Relaxed structures from a DFT study of these cases:
- a Ge dangling bond (backed by three Ge) with added F near the interface of HfO2 on Ge(001)
- a Ge dangling bond (backed by three Ge) near the interface of HfO2 on Ge(001)

They can include metastable forms and reference structures, such as a clean host or a free molecule. Learned potentials proposed many of the starting structures, and made any amorphous part.

A periodic cell (FGe88H3Hf37O86), relaxed in r2SCAN:
215
Lattice="11.3521 0 0 0 11.3521 0 -0.0988 -0.4446 27.7928" pbc="T T T"
Ge 0.365 2.453 0.491
Ge 8.18 5.518 0.517
Ge 5.899 7.929 0.503
Ge 11.133 8.757 0.458
Ge 2.668 0.096 0.596
Ge 5.142 3.226 0.624
Ge 3.323 4.988 0.646
Ge 8.832 11.252 0.695
Ge 9.863 7.006 1.673
Ge 7.118 9.763 1.716
Ge 4.245 1.378 1.923
Ge 4.238 6.875 1.939
Ge 1.495 4.08 1.952
Ge 6.968 4.072 2.014
Ge 1.338 9.907 1.958
Ge 10.129 1.368 2.077
Ge 11.332 5.596 3.163
Ge 8.53 8.391 3.246
Ge 5.706 11.212 3.187
Ge 8.533 2.734 3.346
Ge 2.817 8.41 3.253
Ge 2.824 2.663 3.449
Ge 5.688 5.577 3.451
Ge 0.056 11.239 3.526
Ge 7.125 1.237 4.689
Ge 9.96 4.207 4.703
Ge 1.413 6.96 4.662
Ge 4.289 9.823 4.67
Ge 4.265 4.118 4.798
Ge 7.14 7.024 4.766
Ge 9.92 9.767 4.766
Ge 1.468 1.296 4.907
Ge 5.728 2.682 6.134
Ge 2.848 5.575 6.134
Ge 0.025 8.349 6.136
Ge 5.693 8.43 6.147
Ge 0.006 2.77 6.178
Ge 8.569 5.607 6.166
Ge 2.922 11.202 6.204
Ge 8.525 11.218 6.152
Ge 7.141 4.134 7.533
Ge 4.339 1.292 7.607
Ge 9.948 1.301 7.563
Ge 1.456 4.177 7.574
Ge 4.272 6.992 7.562
Ge 9.995 6.976 7.628
Ge 1.467 9.759 7.552
Ge 7.132 9.821 7.581
Ge 0.031 11.183 8.93
Ge 5.749 -0.128 9.017
Ge 2.886 2.743 8.969
Ge 8.576 2.765 8.973
Ge 0.088 5.562 9.032
Ge 5.733 5.574 8.95
Ge 2.841 8.355 9.019
Ge 8.576 8.442 9.005
Ge 1.47 1.249 10.308
Ge 7.165 1.339 10.381
Ge 4.285 4.194 10.396
Ge 9.989 4.165 10.42
Ge 7.237 6.915 10.376
Ge 4.305 9.785 10.383
Ge 1.371 7.059 10.521
Ge 10.083 9.764 10.473
Ge 0.052 2.612 11.743
Ge 5.729 8.304 11.74
Ge 2.877 -0.127 11.764
Ge 8.681 -0.029 11.757
Ge 5.723 2.759 11.768
Ge 2.838 5.601 11.85
Ge 8.92 5.858 11.883
Ge 11.163 8.185 12.13
Ge 7.4 4.163 12.847
Ge 7.176 9.88 12.981
Ge 4.257 1.356 13.142
Ge 1.402 4.084 13.174
Ge 1.477 9.82 13.216
Ge 4.299 6.963 13.299
Ge 10.077 1.241 13.364
Ge 6.166 5.689 14.208
Ge 5.649 -0.183 14.383
Ge 8.936 3.129 14.423
Ge 10.829 4.69 14.531
Ge 2.657 2.508 14.641
Ge 8.401 8.522 14.616
Ge 3.232 8.787 14.597
O 7.016 7.271 14.667
Ge 0.349 -0.01 14.812
Ge 10.218 6.925 15.22
O 4.483 10.039 15.202
O 1.566 1.253 15.46
H 6.421 0.467 15.562
O 6.285 5.255 15.962
O 0.353 7.493 15.963
O 8.398 3.064 16.134
F 0.127 4.046 16.079
O 3.41 2.872 16.189
O 10.97 10.6 16.213
O 2.769 8.54 16.282
O 7.815 9.011 16.274
O 3.11 5.696 16.408
O 8.999 6.342 16.523
Hf 6.686 7.223 16.79
O 5.103 8.122 17.171
O 4.361 0.616 17.337
Hf 1.836 6.977 17.285
Hf 7.301 4.069 17.422
Hf 4.107 9.89 17.453
O 2.178 10.717 17.471
O 8.195 0.505 17.582
Hf 2.393 1.379 17.621
O 5.639 3.009 17.571
Hf 3.871 4.393 17.651
Hf 6.245 1.089 18.002
O 0.192 5.946 18.074
Hf 0.337 10.114 18.114
O 0.327 1.112 18.151
O 2.102 3.359 18.175
O 10.088 8.665 18.152
Hf 8.234 9.851 18.169
O 6.143 10.342 18.191
O 5.691 5.631 18.309
Hf 9.735 6.739 18.385
O 7.675 7.734 18.571
Hf 9.766 1.523 18.652
O 8.208 5.276 18.774
O 1.61 8.438 18.794
O 2.696 5.722 18.909
O 7.946 2.699 18.977
O 10.389 3.506 18.991
O 9.857 10.835 19.124
Hf 0.811 4.376 19.258
O 3.943 9.868 19.492
O 2.805 1.213 19.752
O 5.702 0.98 19.885
O 4.185 3.817 19.912
Hf 6.612 6.457 19.854
O 0.878 10.582 20.029
O 7.695 10.161 20.161
O 10.004 6.117 20.315
Hf 8.943 4.078 20.432
O 5.89 8.182 20.484
Hf 5.698 10.267 20.576
O 10.114 1.42 20.741
Hf 2.383 9.194 20.656
O 1.208 3.023 20.791
Hf 4.339 2.101 20.873
Hf 3.275 5.493 20.859
O 1.103 5.538 21.024
Hf 1.139 0.99 21.095
O 7.654 5.43 21.212
Hf 9.42 10.554 21.179
O 3.271 7.424 21.279
O 5.232 5.819 21.48
O 10.322 3.946 21.927
O 9.458 8.623 21.899
O 7.948 3.086 22.033
Hf 10.898 6.809 21.977
O 0.838 8.356 21.998
O 4.163 9.615 21.985
O 2.023 10.78 22.132
O 5.375 0.398 22.288
O 10.927 -0.286 22.443
O 8.301 0.315 22.444
O 3.003 1.717 22.355
Hf 5.082 7.808 22.38
O 5.194 3.138 22.577
Hf 0.888 3.99 22.606
O 2.919 4.469 22.565
Hf 6.638 4.534 22.73
O 6.7 9.293 22.708
Hf 9.568 1.994 22.799
O 0.374 1.996 23.174
O 9.426 6.436 23.335
O 6.697 6.769 23.309
Hf 3.63 -0.105 23.356
O 0.569 5.818 23.539
Hf 0.646 9.745 23.489
Hf 8.297 8.208 23.623
Hf 6.727 -0.163 23.815
Hf 3.706 3.294 23.989
O 4.552 7.512 24.31
O 2.513 9.758 24.285
O 9.532 3.426 24.435
O 10.362 8.94 24.453
O 1.66 3.687 24.64
O 7.286 4.686 24.623
O 9.647 0.983 24.669
O 5.002 10.501 24.691
O 2.973 1.422 24.845
O 4.75 4.751 24.815
O 8.036 9.942 24.83
O 7.033 1.577 24.858
Hf 9.243 5.411 25.068
O 0.417 -0.28 25.164
Hf 0.968 1.669 25.167
Hf 6.027 6.33 25.264
O 8.042 7.076 25.443
Hf 1.346 5.71 25.485
Hf 3.63 8.812 25.637
Hf 9.807 10.526 25.594
O 2.145 7.483 25.75
Hf 8.572 2.273 25.837
O 10.89 5.733 26.164
O 10.998 2.35 26.645
O 5.221 7.799 26.66
O 8.586 4.126 26.89
O 2.498 4.863 26.897
H 0.382 7.974 26.948
O 8.625 0.47 27.005
H 5.51 2.39 27.002
O 3.325 9.977 27.22
O 1.539 0.916 27.537
O 6.704 6.037 27.575
O 9.918 9.676 27.572

A periodic cell (FGe88H3Hf37O86), relaxed in HSE06:
215
Lattice="11.3521 0 0 0 11.3521 0 -0.0988 -0.4446 27.7928" pbc="T T T"
Ge 0.391 2.455 0.495
Ge 8.16 5.535 0.531
Ge 5.869 7.958 0.501
Ge 11.099 8.782 0.469
Ge 2.683 0.071 0.609
Ge 5.116 3.244 0.664
Ge 3.302 5.02 0.659
Ge 8.805 11.29 0.703
Ge 9.838 7.013 1.696
Ge 7.1 9.777 1.729
Ge 4.232 1.375 1.951
Ge 1.487 4.085 1.968
Ge 6.953 4.093 2.042
Ge 4.231 6.888 1.961
Ge 1.329 9.905 1.973
Ge 10.128 1.385 2.081
Ge 11.309 5.591 3.177
Ge 5.694 11.213 3.212
Ge 2.799 8.407 3.272
Ge 8.501 8.397 3.264
Ge 8.522 2.737 3.355
Ge 2.807 2.666 3.467
Ge 5.665 5.586 3.476
Ge 0.041 11.247 3.533
Ge 7.118 1.236 4.702
Ge 9.941 4.197 4.73
Ge 1.39 6.955 4.671
Ge 4.27 9.819 4.693
Ge 4.244 4.118 4.817
Ge 7.115 7.027 4.794
Ge 9.904 9.77 4.772
Ge 1.449 1.298 4.928
Ge 5.712 2.675 6.138
Ge 2.811 5.57 6.147
Ge 0 8.343 6.142
Ge -0.019 2.755 6.215
Ge 8.543 5.598 6.186
Ge 5.669 8.427 6.182
Ge 2.9 11.197 6.224
Ge 8.51 11.209 6.167
Ge 7.118 4.115 7.547
Ge 4.324 1.289 7.613
Ge 9.927 1.265 7.604
Ge 1.422 4.183 7.601
Ge 4.23 6.98 7.581
Ge 9.969 6.975 7.638
Ge 1.437 9.743 7.565
Ge 7.121 9.816 7.609
Ge 5.694 5.551 8.948
Ge 5.728 -0.133 9.03
Ge 2.863 2.737 8.962
Ge 8.548 2.74 8.992
Ge 2.808 8.358 9.046
Ge 8.545 8.406 9.038
Ge 0.013 11.136 8.984
Ge 0.021 5.552 9.062
Ge 1.45 1.251 10.304
Ge 7.156 1.306 10.405
Ge 4.26 4.169 10.396
Ge 7.178 6.887 10.379
Ge 4.288 9.78 10.395
Ge 9.932 4.148 10.452
Ge 1.37 6.996 10.544
Ge 10.012 9.738 10.549
Ge 2.894 -0.083 11.748
Ge 0.036 2.609 11.733
Ge 5.704 8.3 11.741
Ge 8.638 -0.053 11.835
Ge 5.709 2.743 11.754
Ge 2.818 5.551 11.867
Ge 8.821 5.825 11.901
Ge 0.017 8.325 12.174
Ge 7.297 4.168 12.896
Ge 7.176 9.795 13.037
Ge 4.268 1.356 13.158
Ge 1.346 4.08 13.18
Ge 4.252 6.97 13.266
Ge 1.547 9.95 13.301
Ge 10.06 1.286 13.364
Ge 6.007 5.641 14.267
Ge 5.668 -0.202 14.379
Ge 8.888 3.158 14.414
Ge 10.637 7.236 14.435
Ge 10.737 4.787 14.466
Ge 2.662 2.551 14.612
Ge 8.354 8.354 14.642
Ge 3.253 8.793 14.607
O 6.944 7.167 14.7
Ge 0.325 0.098 14.858
O 4.516 10.019 15.192
H 6.462 0.469 15.523
O 1.555 1.338 15.464
O 0.481 7.515 15.689
F 0.042 4.164 16.003
O 5.922 5.21 15.992
O 3.479 2.883 16.117
O 8.374 2.996 16.093
O 3.091 5.676 16.32
O 2.799 8.546 16.272
O 7.826 8.894 16.271
O 10.968 10.819 16.308
O 8.475 5.926 16.706
Hf 6.621 7.141 16.839
Hf 1.835 6.939 17.189
O 4.422 0.636 17.307
O 5.065 8.114 17.268
Hf 7.413 4.175 17.397
O 2.197 10.742 17.42
O 5.703 3.049 17.535
Hf 4.147 9.891 17.456
O 8.259 0.439 17.558
Hf 2.503 1.386 17.566
Hf 3.976 4.42 17.555
O 0.186 5.916 17.948
Hf 6.34 1.147 17.974
O 10.108 8.602 17.954
O 2.178 3.361 18.114
Hf 8.272 9.797 18.143
Hf 0.385 10.026 18.11
O 6.175 10.356 18.158
O 5.82 5.659 18.347
Hf 9.673 6.655 18.252
O 0.487 1.128 18.518
Hf 9.786 1.48 18.634
O 7.712 7.698 18.589
O 1.647 8.379 18.721
O 7.935 2.635 18.844
O 2.75 5.714 18.831
O 10.381 3.497 18.94
O 8.255 5.158 18.996
O 9.924 10.765 19.135
Hf 0.823 4.351 19.167
O 3.957 9.855 19.486
O 2.993 1.208 19.65
O 5.795 0.975 19.861
O 4.257 3.808 19.869
Hf 6.751 6.416 19.944
O 0.957 10.435 19.981
O 7.704 10.144 20.119
O 10.061 6.429 20.214
Hf 8.898 3.843 20.467
O 5.969 8.163 20.524
Hf 5.711 10.248 20.531
O 9.701 1.56 20.651
O 1.135 2.966 20.727
Hf 2.422 9.11 20.651
Hf 1.349 0.956 20.755
Hf 3.323 5.46 20.779
Hf 4.482 2.119 20.868
O 1.121 5.492 20.928
Hf 9.355 10.57 21.184
O 7.765 5.348 21.327
O 3.307 7.366 21.294
O 5.293 5.794 21.467
O 10.319 3.947 21.904
Hf 10.907 6.843 21.932
O 0.849 8.388 22.02
O 9.484 8.706 21.957
O 4.177 9.58 21.963
O 2.038 10.784 22.032
O 7.913 3.014 22.133
O 3.037 1.697 22.237
O 10.925 -0.066 22.297
O 5.392 0.364 22.256
Hf 5.117 7.784 22.379
O 8.275 0.262 22.508
O 5.241 3.124 22.547
O 2.939 4.401 22.452
Hf 0.904 3.978 22.552
Hf 9.599 1.957 22.823
Hf 6.664 4.534 22.794
O 6.721 9.272 22.768
Hf 3.618 -0.106 23.281
O 0.313 2.128 23.348
O 6.721 6.757 23.339
O 9.482 6.496 23.368
Hf 0.595 9.9 23.394
O 0.614 5.79 23.48
Hf 8.327 8.243 23.675
Hf 6.71 -0.185 23.841
Hf 3.743 3.304 23.93
O 4.572 7.542 24.316
O 2.435 9.829 24.261
O 9.456 3.427 24.449
O 10.354 9.07 24.429
O 1.778 3.745 24.627
O 9.467 0.994 24.687
O 7.29 4.685 24.711
O 4.792 4.781 24.709
O 4.945 10.473 24.654
O 3.042 1.451 24.77
O 6.856 1.581 24.904
O 8.001 9.944 24.916
O 0.356 -0.151 25.096
Hf 9.263 5.416 25.063
Hf 1.056 1.751 25.19
Hf 6.039 6.358 25.275
Hf 1.378 5.74 25.439
O 8.057 7.08 25.464
Hf 3.615 8.864 25.581
Hf 9.782 10.595 25.616
O 2.145 7.517 25.706
Hf 8.408 2.321 25.799
O 10.922 5.743 26.121
O 11.103 2.408 26.659
O 5.193 7.817 26.667
O 8.594 4.135 26.938
O 2.516 4.932 26.91
O 8.586 0.532 27.044
H 5.485 2.4 27.044
H 0.333 7.971 26.957
O 3.334 9.975 27.222
O 1.561 0.896 27.584
O 6.696 6.073 27.606
O 9.901 9.716 27.599
